Relaxed structures: Sb4Te3

In Sb4Te3, every Sb atom was replaced by P or As. Each began in the structure of Sb4Te3, and the atoms and the lattice relaxed within its symmetry.

Sb4Te3 (R-3m), relaxed in r2SCAN (VASP):
{"group": "R-3m", "cell": {"a": 4.32, "c": 43.113}, "sites": [["Sb", "6c", 0, 0, 0.1489], ["Sb", "6c", 0, 0, 0.2875], ["Te", "3a", 0, 0, 0], ["Te", "6c", 0, 0, 0.4183]]}

Sb4Te3 (R-3m), relaxed in MS-B86bl (VASP):
{"group": "R-3m", "cell": {"a": 4.333, "c": 40.725}, "sites": [["Sb", "6c", 0, 0, 0.1476], ["Sb", "6c", 0, 0, 0.2855], ["Te", "3a", 0, 0, 0], ["Te", "6c", 0, 0, 0.423]]}

P4Te3 (R-3m), unstable to distortion according to a learned potential, relaxed in r2SCAN (VASP):
{"group": "R-3m", "cell": {"a": 3.8, "c": 39.346}, "sites": [["P", "6c", 0, 0, 0.1536], ["P", "6c", 0, 0, 0.2868], ["Te", "3a", 0, 0, 0], ["Te", "6c", 0, 0, 0.4199]]}

P4Te3 (R-3m), unstable to distortion according to a learned potential, relaxed in MS-B86bl (VASP):
{"group": "R-3m", "cell": {"a": 3.804, "c": 37.059}, "sites": [["P", "6c", 0, 0, 0.1526], ["P", "6c", 0, 0, 0.284], ["Te", "3a", 0, 0, 0], ["Te", "6c", 0, 0, 0.4254]]}
